Relaxed structures from a DFT study of Ti on Si's site at the Si core of the basal 90° Shockley partial in SiC (P63mc)

They can include metastable forms and reference structures, such as a clean host or a free molecule. Learned potentials proposed many of the starting structures, and made any amorphous part.

The defect in the dipole's cell (C448Si447Ti, charge +2), relaxed in r2SCAN:
896
Lattice="19.5527 -20.1928 -1.5565 17.7566 20.1928 1.5522 0 0 12.3107" pbc="T T T"
Si 8.972 -2.385 -0.184
C 8.888 -5.504 -0.063
C 17.582 -17.962 -0.018
Si 19.377 -17.34 -0.012
C 19.457 -15.448 -0.012
Si 15.95 -14.785 -0.014
Si 21.247 -14.824 -0.012
C 15.972 -12.899 -0.013
C 21.284 -12.922 -0.013
Si 14.21 -12.266 -0.013
Si 19.514 -12.288 -0.012
Si 24.853 -12.313 -0.019
C 14.204 -10.397 -0.013
C 19.519 -10.396 -0.011
C 24.864 -10.399 -0.013
Si 12.429 -9.785 -0.015
Si 17.741 -9.765 -0.011
Si 23.08 -9.764 -0.011
Si 28.432 -9.763 -0.014
C 12.409 -7.914 -0.019
C 17.716 -7.873 -0.009
C 23.067 -7.853 -0.007
C 28.44 -7.825 -0.008
Si 8.881 -7.351 -0.035
Si 14.168 -7.28 -0.011
Si 19.483 -7.245 -0.007
Si 24.847 -7.217 -0.008
Si 30.235 -7.208 -0.018
C 14.126 -5.404 -0.007
C 19.428 -5.353 -0.003
C 24.808 -5.306 -0.001
C 30.261 -5.283 -0.025
Si 10.641 -4.885 -0.018
Si 5.409 -4.812 -0.021
Si 15.868 -4.748 -0.003
Si 21.189 -4.716 -0.004
Si 26.59 -4.656 -0.002
Si 32.088 -4.686 -0.017
C 10.651 -3.055 -0.007
C 5.49 -2.926 -0.019
C 15.77 -2.857 0.006
C 21.077 -2.816 -0.004
C 26.465 -2.751 -0.024
C 32.184 -2.774 -0.033
Si 13.983 -2.253 0.007
Si 3.791 -2.238 0.01
Si 19.255 -2.204 0.002
Si 24.633 -2.172 0.007
Si 30.407 -2.107 -0.039
C 13.784 -0.365 0.031
C 19.061 -0.315 0.006
C 24.37 -0.267 0.003
C 36.011 -0.301 -0.01
C 4.055 -0.346 0.07
Si 5.934 0.243 0.122
Si 11.989 0.23 0.074
Si 27.526 0.563 0.084
Si 9.405 0.205 1.203
C 8.071 -3.028 1.363
C 8.969 2.096 1.414
C 20.234 -17.979 1.531
C 22.121 -15.466 1.528
C 16.808 -15.429 1.524
Si 23.922 -14.852 1.522
Si 18.59 -14.806 1.525
C 13.327 -12.877 1.525
C 18.624 -12.911 1.526
C 23.954 -12.94 1.522
Si 16.859 -12.277 1.526
Si 22.179 -12.299 1.526
C 11.548 -10.409 1.524
C 16.859 -10.396 1.527
C 22.188 -10.398 1.528
C 27.539 -10.408 1.523
Si 9.772 -9.804 1.522
Si 15.084 -9.772 1.527
Si 20.405 -9.766 1.529
Si 25.76 -9.759 1.526
C 9.763 -7.942 1.51
C 15.06 -7.891 1.526
C 20.384 -7.865 1.532
C 25.76 -7.829 1.532
Si 11.527 -7.322 1.526
Si 16.819 -7.256 1.53
Si 22.158 -7.237 1.533
Si 27.547 -7.185 1.535
C 6.256 -5.457 1.515
C 11.506 -5.462 1.53
C 16.767 -5.371 1.535
C 22.106 -5.338 1.536
C 27.547 -5.227 1.545
Si 8.028 -4.876 1.457
Si 13.237 -4.785 1.532
Si 18.518 -4.729 1.536
Si 23.875 -4.699 1.538
Si 29.404 -4.649 1.53
C 2.889 -2.871 1.54
C 13.165 -2.895 1.545
C 18.407 -2.834 1.541
C 23.76 -2.794 1.542
C 29.568 -2.754 1.523
Si 6.372 -2.358 1.526
Si 11.393 -2.309 1.528
Si 16.602 -2.217 1.546
Si 21.922 -2.193 1.541
Si 33.128 -2.171 1.522
C 1.345 -0.316 1.549
C 21.705 -0.299 1.541
C 33.36 -0.275 1.497
Si 19.885 0.329 1.546
Si 35.17 0.341 1.521
Si 24.883 0.522 1.548
Si 29.949 0.456 1.513
C 3.355 2.194 1.55
C 19.733 2.219 1.548
C 30.093 2.322 1.546
Si 5.185 2.796 1.544
Si 10.753 2.758 1.517
Si 21.468 2.872 1.549
Si 31.881 2.917 1.537
C 5.25 4.697 1.535
C 10.689 4.661 1.532
C 16.07 4.713 1.546
C 21.401 4.747 1.548
C 31.927 4.793 1.538
Si 7.058 5.307 1.509
Si 12.47 5.317 1.541
Si 17.837 5.357 1.546
Si 28.433 5.465 1.544
C 7.078 7.23 1.527
C 12.444 7.228 1.542
C 17.8 7.25 1.545
C 23.123 7.275 1.546
C 28.426 7.322 1.539
Si 10.655 7.854 1.538
Si 16.013 7.871 1.544
Si 21.342 7.887 1.545
Si 26.653 7.92 1.544
C 10.658 9.775 1.542
C 16.008 9.766 1.544
C 21.331 9.762 1.542
C 26.644 9.776 1.536
Si 14.23 10.403 1.544
Si 19.558 10.396 1.544
Si 24.867 10.385 1.539
C 24.865 12.249 1.534
C 14.251 12.312 1.546
C 19.572 12.286 1.544
Si 16.042 12.93 1.545
Si 21.348 12.899 1.542
C 16.096 14.826 1.547
C 21.389 14.78 1.542
Si 17.894 15.45 1.548
Si 16.262 17.996 1.548
Ti 27.606 -2.196 1.58
C 11.155 -0.42 1.595
C 16.393 -0.331 1.563
Si 3.155 0.303 1.566
Si 14.567 0.286 1.587
C 14.384 2.179 1.553
C 24.956 2.326 1.559
Si 16.153 2.823 1.55
Si 26.704 2.968 1.601
C 26.673 4.818 1.558
Si 23.148 5.402 1.551
C 18.007 17.347 1.553
C 28.05 -0.159 1.662
C 6.745 -0.522 1.758
C 8.277 -0.526 2.472
Si 8.807 -2.356 2.906
Si 8.881 -7.338 3.045
C 8.877 -5.479 3.02
C 30.789 -0.238 2.997
Si 32.564 0.373 3.04
Si 7.943 2.719 2.972
C 7.956 4.643 3.027
C 17.576 -17.962 3.061
Si 19.372 -17.339 3.066
C 19.454 -15.447 3.065
Si 15.955 -14.777 3.064
Si 21.244 -14.823 3.065
C 15.977 -12.895 3.065
C 21.282 -12.921 3.065
Si 14.211 -12.27 3.066
Si 19.512 -12.288 3.066
Si 24.855 -12.315 3.058
C 14.206 -10.401 3.066
C 19.518 -10.397 3.068
C 24.865 -10.4 3.064
Si 12.432 -9.79 3.063
Si 17.74 -9.766 3.067
Si 23.081 -9.764 3.067
Si 28.432 -9.762 3.063
C 12.416 -7.925 3.059
C 17.715 -7.874 3.069
C 23.068 -7.852 3.071
C 28.439 -7.824 3.072
Si 14.17 -7.281 3.064
Si 19.482 -7.246 3.071
Si 24.848 -7.215 3.073
Si 30.236 -7.208 3.074
C 14.129 -5.405 3.066
C 19.426 -5.354 3.076
C 24.809 -5.304 3.076
C 30.262 -5.284 3.083
Si 5.409 -4.818 3.064
Si 10.615 -4.829 3.05
Si 15.868 -4.746 3.074
Si 21.187 -4.718 3.077
Si 32.093 -4.693 3.074
Si 26.589 -4.645 3.101
C 5.496 -2.941 3.073
C 10.573 -2.935 3.058
C 15.767 -2.852 3.083
C 21.07 -2.819 3.081
C 32.199 -2.793 3.083
Si 3.786 -2.248 3.08
Si 13.975 -2.246 3.089
Si 19.251 -2.203 3.082
Si 24.627 -2.172 3.085
Si 30.435 -2.113 3.066
C 13.699 -0.364 3.144
C 3.973 -0.35 3.109
C 19.048 -0.316 3.08
C 24.369 -0.275 3.073
C 36.001 -0.3 3.071
Si 5.767 0.24 3.146
Si 0.509 0.322 3.091
Si 17.241 0.312 3.091
Si 22.493 0.362 3.088
C 6.07 2.131 3.067
C 11.663 2.121 3.088
C 17.073 2.205 3.086
C 22.363 2.244 3.089
C 32.711 2.262 3.069
Si 2.492 2.831 3.091
Si 13.453 2.784 3.093
Si 18.823 2.846 3.085
Si 24.079 2.925 3.127
Si 34.494 2.877 3.072
Si 29.292 3.018 3.094
C 13.379 4.683 3.083
C 18.744 4.73 3.084
C 24.041 4.785 3.094
C 29.305 4.859 3.078
Si 9.76 5.279 3.066
Si 15.157 5.337 3.085
Si 20.499 5.376 3.086
Si 25.791 5.439 3.099
Si 31.079 5.448 3.078
C 9.759 7.21 3.076
C 15.123 7.24 3.084
C 20.465 7.26 3.083
C 25.774 7.301 3.083
Si 7.979 7.861 3.07
Si 13.333 7.861 3.083
Si 18.683 7.88 3.083
Si 23.997 7.903 3.083
Si 29.313 7.925 3.08
C 13.332 9.769 3.083
C 18.673 9.765 3.082
C 23.985 9.766 3.078
Si 11.554 10.419 3.081
Si 16.899 10.4 3.083
Si 22.212 10.39 3.081
C 11.568 12.347 3.084
C 16.919 12.298 3.083
C 22.217 12.268 3.08
Si 18.701 12.918 3.083
Si 23.989 12.869 3.073
Si 13.368 12.953 3.083
C 18.754 14.808 3.085
C 13.411 14.858 3.083
Si 20.54 15.427 3.084
Si 15.226 15.469 3.085
C 15.332 17.369 3.085
Si 18.914 17.98 3.093
C 26.459 -2.733 3.172
Si 11.819 0.221 3.19
C 27.541 2.385 3.151
Si 27.866 0.585 3.454
Si 8.34 0.214 4.294
C 8.057 -3.006 4.497
Si 29.971 0.542 4.473
C 8.797 2.082 4.504
C 20.232 -17.978 4.604
C 22.12 -15.464 4.602
C 16.806 -15.433 4.602
Si 23.921 -14.851 4.596
Si 18.588 -14.808 4.605
C 13.324 -12.886 4.604
C 18.623 -12.913 4.605
C 23.953 -12.939 4.597
Si 16.859 -12.278 4.605
Si 22.179 -12.298 4.603
C 11.549 -10.408 4.601
C 16.858 -10.396 4.606
C 22.188 -10.397 4.606
C 27.538 -10.409 4.599
Si 9.773 -9.805 4.596
Si 15.084 -9.771 4.604
Si 20.406 -9.765 4.607
Si 25.759 -9.76 4.605
C 9.764 -7.944 4.583
C 15.059 -7.889 4.605
C 20.386 -7.863 4.61
C 25.757 -7.833 4.61
Si 11.526 -7.319 4.589
Si 16.819 -7.256 4.608
Si 22.16 -7.233 4.611
Si 27.541 -7.189 4.616
C 6.256 -5.463 4.597
C 11.504 -5.457 4.583
C 16.766 -5.37 4.613
C 22.111 -5.333 4.616
C 27.529 -5.252 4.629
Si 8.019 -4.867 4.556
Si 13.244 -4.796 4.606
Si 18.517 -4.729 4.615
Si 23.882 -4.686 4.621
Si 29.335 -4.612 4.606
C 2.892 -2.865 4.62
C 13.179 -2.916 4.617
C 18.405 -2.834 4.621
C 23.765 -2.782 4.63
C 29.327 -2.629 4.592
Si 11.412 -2.363 4.628
Si 6.376 -2.299 4.609
Si 16.604 -2.217 4.623
Si 21.921 -2.188 4.624
Si 33.139 -2.174 4.609
C 1.359 -0.317 4.639
C 16.406 -0.33 4.63
C 21.675 -0.302 4.609
C 33.351 -0.278 4.595
Si 14.593 0.288 4.645
Si 19.872 0.329 4.618
Si 35.162 0.341 4.61
Si 25.105 0.386 4.646
C 3.369 2.188 4.633
C 14.399 2.181 4.627
C 19.722 2.219 4.623
C 24.965 2.278 4.643
C 30.144 2.388 4.614
Si 10.684 2.685 4.601
Si 5.205 2.782 4.627
Si 16.16 2.826 4.626
Si 21.458 2.869 4.63
Si 31.9 2.943 4.613
C 10.656 4.621 4.612
C 5.257 4.687 4.615
C 16.074 4.715 4.623
C 21.397 4.749 4.623
C 26.666 4.834 4.644
C 31.942 4.811 4.614
Si 7.065 5.293 4.588
Si 12.453 5.296 4.619
Si 17.84 5.358 4.624
Si 23.142 5.414 4.627
Si 28.431 5.457 4.628
C 7.081 7.222 4.605
C 12.436 7.217 4.619
C 17.801 7.251 4.622
C 23.119 7.284 4.62
C 28.428 7.318 4.62
Si 10.653 7.854 4.615
Si 16.014 7.872 4.622
Si 21.34 7.89 4.622
Si 26.653 7.917 4.622
C 10.657 9.776 4.618
C 16.008 9.766 4.621
C 21.329 9.764 4.62
C 26.643 9.773 4.613
Si 14.23 10.405 4.621
Si 19.557 10.397 4.621
Si 24.868 10.386 4.616
C 14.251 12.314 4.621
C 19.571 12.286 4.622
C 24.866 12.254 4.611
Si 16.042 12.931 4.622
Si 21.346 12.898 4.62
C 16.095 14.827 4.623
C 21.388 14.778 4.621
Si 17.894 15.451 4.625
C 18.005 17.35 4.631
Si 16.259 17.996 4.628
Si 27.362 -2.074 4.681
C 6.594 -0.403 4.688
Si 3.182 0.298 4.666
Si 26.673 2.983 4.677
C 11.025 -0.533 4.839
C 26.882 -0.233 4.788
C 9.483 -0.553 5.514
Si 8.973 -2.385 5.971
C 17.581 -17.963 6.137
Si 19.376 -17.341 6.143
C 19.457 -15.448 6.143
Si 15.946 -14.79 6.14
Si 21.247 -14.824 6.143
C 15.971 -12.902 6.142
C 21.284 -12.922 6.142
Si 14.209 -12.268 6.14
Si 19.513 -12.288 6.143
Si 24.853 -12.313 6.136
C 14.204 -10.398 6.141
C 19.519 -10.396 6.145
C 24.864 -10.4 6.142
Si 12.429 -9.785 6.139
Si 17.741 -9.765 6.144
Si 23.082 -9.761 6.145
Si 28.433 -9.766 6.14
C 12.409 -7.914 6.136
C 17.716 -7.873 6.147
C 23.071 -7.847 6.149
C 28.441 -7.835 6.146
Si 8.881 -7.351 6.12
Si 14.168 -7.279 6.144
Si 19.483 -7.245 6.149
Si 30.234 -7.21 6.137
C 8.888 -5.504 6.092
C 14.126 -5.404 6.149
C 30.258 -5.288 6.131
Si 10.642 -4.885 6.137
Si 5.409 -4.812 6.134
Si 32.083 -4.691 6.14
C 10.651 -3.055 6.148
C 5.491 -2.926 6.136
C 32.161 -2.782 6.133
Si 30.376 -2.114 6.119
C 24.225 -0.269 6.131
C 36.006 -0.302 6.145
C 30.642 -0.219 6.067
Si 32.504 0.376 6.117
C 11.691 2.122 6.144
C 32.702 2.259 6.148
Si 7.954 2.723 6.091
C 7.959 4.646 6.126
Si 9.76 5.282 6.146
Si 7.979 7.861 6.147
Si 24.853 -7.207 6.15
C 19.427 -5.353 6.153
C 24.822 -5.289 6.158
Si 15.868 -4.747 6.153
Si 21.187 -4.714 6.156
Si 26.612 -4.628 6.188
C 15.77 -2.856 6.162
C 21.068 -2.816 6.162
Si 13.984 -2.253 6.162
Si 3.792 -2.238 6.165
Si 19.25 -2.201 6.162
Si 24.627 -2.129 6.182
C 13.786 -0.365 6.188
C 4.055 -0.346 6.225
C 19.051 -0.314 6.168
Si 11.99 0.23 6.23
Si 0.501 0.324 6.164
Si 17.234 0.312 6.175
Si 22.48 0.349 6.152
C 6.101 2.14 6.183
C 17.069 2.204 6.168
C 22.348 2.243 6.16
C 27.522 2.354 6.218
Si 2.489 2.834 6.165
Si 13.465 2.796 6.157
Si 18.822 2.843 6.167
Si 24.063 2.937 6.164
Si 34.489 2.872 6.153
Si 29.276 2.956 6.169
C 13.384 4.689 6.158
C 18.744 4.728 6.163
C 24.032 4.8 6.159
C 29.297 4.822 6.162
Si 15.16 5.34 6.16
Si 20.5 5.375 6.164
Si 25.783 5.45 6.175
Si 31.07 5.433 6.155
C 9.76 7.212 6.153
C 15.125 7.241 6.16
C 20.466 7.26 6.161
C 25.771 7.31 6.163
Si 13.335 7.86 6.157
Si 18.683 7.879 6.161
Si 23.994 7.905 6.161
Si 29.314 7.927 6.156
C 13.334 9.767 6.158
C 18.673 9.765 6.16
C 23.983 9.768 6.156
Si 11.556 10.413 6.158
Si 16.899 10.4 6.16
Si 22.21 10.391 6.158
C 11.574 12.334 6.161
C 16.918 12.299 6.161
C 22.217 12.268 6.157
Si 13.37 12.948 6.162
Si 18.7 12.919 6.161
Si 23.99 12.867 6.152
C 18.754 14.809 6.163
C 13.418 14.85 6.165
Si 20.54 15.43 6.162
Si 15.228 15.467 6.165
C 15.339 17.367 6.169
Si 18.916 17.98 6.173
C 26.557 -2.685 6.255
Si 5.934 0.243 6.278
Si 27.171 0.543 6.518
Si 9.405 0.205 7.358
C 8.071 -3.028 7.519
Si 8.028 -4.876 7.613
Si 25.081 0.533 7.571
C 8.969 2.096 7.569
C 20.234 -17.979 7.685
C 22.121 -15.466 7.683
C 16.809 -15.429 7.678
Si 23.922 -14.852 7.677
Si 18.59 -14.806 7.68
C 13.328 -12.877 7.68
C 18.624 -12.911 7.681
C 23.954 -12.94 7.677
Si 16.859 -12.277 7.68
Si 22.179 -12.298 7.681
C 11.549 -10.406 7.679
C 16.858 -10.396 7.681
C 22.189 -10.396 7.683
C 27.539 -10.41 7.678
Si 9.772 -9.803 7.677
Si 15.084 -9.772 7.681
Si 20.406 -9.764 7.684
Si 25.759 -9.761 7.681
C 9.763 -7.941 7.666
C 15.059 -7.891 7.681
C 20.387 -7.863 7.687
C 25.759 -7.835 7.687
Si 11.527 -7.322 7.681
Si 16.819 -7.256 7.686
Si 22.161 -7.232 7.688
Si 27.547 -7.198 7.688
C 6.256 -5.457 7.671
C 11.506 -5.462 7.686
C 16.766 -5.371 7.691
C 22.111 -5.333 7.693
C 27.554 -5.273 7.698
Si 13.237 -4.785 7.687
Si 18.517 -4.728 7.693
Si 23.882 -4.685 7.695
Si 29.383 -4.663 7.684
C 2.89 -2.871 7.696
C 13.165 -2.895 7.7
C 18.404 -2.833 7.7
C 23.765 -2.787 7.703
C 29.452 -2.761 7.682
Si 6.372 -2.358 7.681
Si 11.393 -2.309 7.683
Si 16.602 -2.217 7.704
Si 21.925 -2.182 7.7
Si 33.118 -2.174 7.677
Si 27.661 -2.105 7.749
C 1.344 -0.316 7.703
C 16.395 -0.33 7.724
C 21.691 -0.296 7.705
C 33.353 -0.279 7.651
Si 3.154 0.303 7.721
Si 14.568 0.286 7.745
Si 19.889 0.329 7.708
Si 35.165 0.339 7.676
Si 29.939 0.401 7.662
C 3.355 2.194 7.705
C 14.384 2.179 7.71
C 19.728 2.219 7.705
C 30.091 2.291 7.702
C 24.919 2.383 7.709
Si 5.185 2.796 7.699
Si 10.753 2.758 7.673
Si 16.153 2.823 7.707
Si 21.466 2.867 7.702
Si 31.87 2.902 7.691
Si 26.666 3.002 7.74
C 5.25 4.697 7.691
C 10.689 4.661 7.688
C 16.07 4.713 7.702
C 21.4 4.748 7.704
C 26.669 4.85 7.721
C 31.925 4.784 7.693
Si 7.058 5.307 7.664
Si 12.47 5.316 7.697
Si 17.838 5.357 7.702
Si 23.146 5.408 7.706
Si 28.431 5.468 7.695
C 7.078 7.23 7.682
C 12.445 7.228 7.697
C 17.801 7.25 7.7
C 23.121 7.282 7.701
C 28.428 7.326 7.694
Si 10.655 7.853 7.694
Si 16.013 7.871 7.7
Si 21.342 7.889 7.7
Si 26.653 7.923 7.699
C 10.659 9.773 7.697
C 16.008 9.765 7.699
C 21.329 9.764 7.698
C 26.643 9.778 7.691
Si 14.23 10.402 7.699
Si 19.558 10.397 7.699
Si 24.866 10.385 7.694
C 24.865 12.25 7.69
C 14.251 12.31 7.701
C 19.572 12.286 7.699
Si 16.042 12.929 7.701
Si 21.347 12.899 7.697
C 16.096 14.825 7.703
C 21.389 14.78 7.697
Si 17.894 15.45 7.703
C 18.006 17.347 7.71
Si 16.261 17.995 7.706
C 11.155 -0.42 7.75
C 6.746 -0.522 7.913
C 28.171 -0.243 7.868
C 8.277 -0.526 8.627
Si 8.806 -2.356 9.062
Si 7.943 2.719 9.128
C 17.578 -17.961 9.216
Si 19.374 -17.339 9.222
C 19.455 -15.447 9.22
Si 15.959 -14.773 9.218
Si 21.245 -14.823 9.22
C 15.979 -12.893 9.22
C 21.282 -12.921 9.219
Si 14.213 -12.268 9.219
Si 19.513 -12.287 9.22
Si 24.855 -12.315 9.214
C 14.206 -10.4 9.22
C 19.518 -10.396 9.222
C 24.865 -10.401 9.22
Si 12.432 -9.79 9.218
Si 17.74 -9.766 9.222
Si 23.082 -9.762 9.222
Si 28.433 -9.766 9.219
C 12.415 -7.924 9.215
C 17.715 -7.874 9.224
C 23.072 -7.848 9.226
C 28.442 -7.835 9.227
Si 8.881 -7.338 9.2
Si 14.17 -7.281 9.219
Si 19.483 -7.245 9.226
Si 24.853 -7.209 9.226
Si 30.235 -7.211 9.229
C 8.877 -5.479 9.176
C 14.128 -5.405 9.222
C 19.427 -5.354 9.23
C 24.825 -5.292 9.228
C 30.26 -5.289 9.236
Si 5.409 -4.818 9.22
Si 10.615 -4.829 9.206
Si 15.867 -4.746 9.23
Si 21.188 -4.714 9.231
Si 32.089 -4.698 9.226
Si 26.616 -4.638 9.221
C 5.496 -2.941 9.228
C 10.573 -2.935 9.213
C 15.765 -2.853 9.239
C 21.07 -2.817 9.236
C 32.18 -2.798 9.229
C 26.567 -2.699 9.208
Si 3.787 -2.248 9.235
Si 13.974 -2.246 9.245
Si 19.253 -2.203 9.239
Si 24.673 -2.132 9.204
Si 30.412 -2.118 9.218
C 19.06 -0.316 9.246
C 36 -0.3 9.226
C 24.416 -0.241 9.173
C 30.808 -0.244 9.168
Si 0.508 0.322 9.246
Si 22.56 0.361 9.212
Si 32.569 0.369 9.204
C 6.07 2.131 9.222
C 11.664 2.121 9.244
C 17.075 2.205 9.245
C 22.361 2.244 9.244
C 32.716 2.26 9.224
Si 2.492 2.831 9.246
Si 13.453 2.784 9.249
Si 18.826 2.845 9.241
Si 24.07 2.937 9.249
Si 34.496 2.876 9.226
Si 29.293 3.014 9.23
C 7.956 4.643 9.182
C 13.379 4.682 9.239
C 18.745 4.729 9.241
C 29.305 4.858 9.229
Si 9.76 5.279 9.222
Si 15.157 5.336 9.241
Si 20.501 5.375 9.241
Si 31.079 5.447 9.23
C 9.759 7.209 9.231
C 15.124 7.239 9.239
C 20.466 7.26 9.24
C 25.772 7.314 9.241
Si 7.978 7.86 9.225
Si 13.334 7.86 9.238
Si 18.683 7.879 9.239
Si 23.994 7.907 9.24
Si 29.314 7.928 9.232
C 13.333 9.768 9.238
C 18.673 9.764 9.238
C 23.983 9.769 9.235
Si 11.554 10.417 9.236
Si 16.899 10.399 9.238
Si 22.21 10.392 9.236
C 11.568 12.344 9.239
C 16.919 12.298 9.239
C 22.216 12.269 9.235
Si 13.368 12.95 9.238
Si 18.701 12.918 9.239
Si 23.989 12.87 9.228
C 18.754 14.808 9.241
C 13.41 14.853 9.238
Si 20.54 15.427 9.239
Si 15.224 15.467 9.24
C 15.327 17.368 9.241
Si 18.915 17.979 9.248
C 13.699 -0.364 9.3
C 3.973 -0.35 9.264
Si 5.767 0.24 9.301
Si 11.818 0.221 9.346
Si 17.248 0.313 9.253
C 27.539 2.379 9.281
C 24.036 4.8 9.255
Si 25.784 5.456 9.251
Si 27.88 0.573 9.536
Si 8.339 0.214 10.449
Si 29.995 0.564 10.632
C 9.764 -7.944 10.739
Si 11.526 -7.319 10.745
C 11.504 -5.457 10.739
Si 8.019 -4.867 10.712
C 8.057 -3.006 10.652
Si 25.139 0.404 10.746
C 8.797 2.082 10.659
Si 7.065 5.293 10.744
C 20.233 -17.977 10.76
C 22.121 -15.464 10.758
C 16.808 -15.429 10.758
Si 23.922 -14.851 10.752
Si 18.59 -14.806 10.76
C 13.325 -12.88 10.759
C 18.624 -12.911 10.76
C 23.954 -12.939 10.753
Si 16.86 -12.276 10.76
Si 22.179 -12.298 10.757
C 11.549 -10.408 10.757
C 16.859 -10.395 10.761
C 22.188 -10.397 10.76
C 27.539 -10.409 10.756
Si 9.773 -9.804 10.752
Si 15.084 -9.77 10.759
Si 20.407 -9.764 10.761
Si 25.759 -9.761 10.758
C 15.059 -7.889 10.76
C 20.387 -7.862 10.764
C 25.757 -7.835 10.764
Si 16.819 -7.256 10.763
Si 22.162 -7.232 10.765
Si 27.542 -7.193 10.763
C 6.257 -5.463 10.752
C 16.766 -5.371 10.768
C 22.115 -5.33 10.768
C 27.532 -5.258 10.77
Si 13.243 -4.796 10.761
Si 18.517 -4.729 10.77
Si 23.888 -4.683 10.764
Si 29.338 -4.618 10.761
C 2.892 -2.866 10.775
C 13.179 -2.917 10.772
C 18.405 -2.835 10.776
C 23.784 -2.769 10.756
C 29.332 -2.63 10.76
Si 11.412 -2.363 10.784
Si 6.376 -2.299 10.764
Si 16.603 -2.218 10.778
Si 21.938 -2.188 10.765
Si 33.142 -2.172 10.753
Si 27.376 -2.11 10.79
C 6.594 -0.402 10.843
C 1.36 -0.317 10.793
C 16.407 -0.331 10.786
C 21.739 -0.298 10.764
C 33.36 -0.277 10.756
Si 3.182 0.298 10.821
Si 14.593 0.288 10.801
Si 19.9 0.331 10.777
Si 35.167 0.342 10.768
C 3.369 2.188 10.788
C 14.4 2.181 10.783
C 19.731 2.219 10.782
C 24.975 2.287 10.781
C 30.155 2.407 10.762
Si 10.683 2.685 10.756
Si 5.205 2.782 10.783
Si 16.161 2.826 10.781
Si 21.466 2.868 10.776
Si 26.677 2.999 10.787
Si 31.912 2.952 10.762
C 10.656 4.62 10.767
C 5.257 4.687 10.771
C 16.074 4.715 10.779
C 21.4 4.747 10.782
C 26.67 4.842 10.791
C 31.947 4.817 10.768
Si 12.453 5.296 10.774
Si 17.84 5.358 10.779
Si 23.144 5.414 10.783
Si 28.434 5.465 10.773
C 7.081 7.222 10.76
C 12.437 7.217 10.775
C 17.801 7.251 10.778
C 23.12 7.284 10.781
C 28.428 7.323 10.773
Si 10.653 7.853 10.771
Si 16.014 7.871 10.777
Si 21.34 7.891 10.779
Si 26.653 7.921 10.777
C 10.658 9.773 10.774
C 16.008 9.766 10.777
C 21.329 9.764 10.776
C 26.643 9.775 10.77
Si 14.23 10.405 10.776
Si 19.557 10.397 10.777
Si 24.868 10.387 10.772
C 14.251 12.313 10.777
C 19.571 12.285 10.777
C 24.866 12.254 10.767
Si 16.042 12.93 10.777
Si 21.346 12.898 10.775
C 16.096 14.826 10.778
C 21.388 14.778 10.776
Si 17.894 15.451 10.78
C 18.006 17.35 10.784
Si 16.259 17.995 10.78
C 26.895 -0.256 10.873
C 11.024 -0.533 10.994
C 9.482 -0.553 11.67
C 30.642 -0.203 12.24
Si 7.954 2.723 12.247
Si 0.504 0.324 12.32
Si 17.237 0.312 12.327
Si 22.503 0.367 12.314
Si 32.52 0.386 12.277
C 6.101 2.14 12.339
C 11.69 2.122 12.299
C 17.072 2.204 12.323
C 22.367 2.246 12.321
C 32.705 2.267 12.304
C 27.54 2.365 12.331
Si 2.489 2.834 12.321
Si 13.465 2.796 12.312
Si 18.825 2.843 12.321
Si 24.084 2.929 12.298
Si 34.495 2.876 12.308
Si 29.313 2.995 12.309
C 7.959 4.646 12.282
C 13.383 4.689 12.314
C 18.745 4.728 12.319
C 24.042 4.787 12.321
C 29.301 4.841 12.314
Si 9.76 5.282 12.301
Si 15.16 5.34 12.315
Si 20.5 5.375 12.319
Si 25.79 5.444 12.328
Si 31.079 5.444 12.308
C 9.76 7.212 12.308
C 15.125 7.241 12.315
C 20.466 7.259 12.317
C 25.774 7.305 12.319
Si 7.979 7.861 12.303
Si 13.334 7.86 12.312
Si 18.683 7.879 12.317
Si 23.996 7.904 12.318
Si 29.313 7.928 12.311
C 13.334 9.767 12.314
C 18.673 9.764 12.316
C 23.985 9.767 12.312
Si 11.556 10.413 12.314
Si 16.899 10.4 12.316
Si 22.211 10.39 12.314
C 11.574 12.334 12.317
C 16.919 12.299 12.317
C 22.217 12.268 12.313
Si 13.371 12.948 12.318
Si 18.701 12.919 12.316
Si 23.99 12.867 12.308
C 18.754 14.809 12.318
C 13.418 14.851 12.319
Si 20.541 15.43 12.318
Si 15.229 15.467 12.318
C 15.341 17.367 12.318
Si 18.916 17.98 12.328
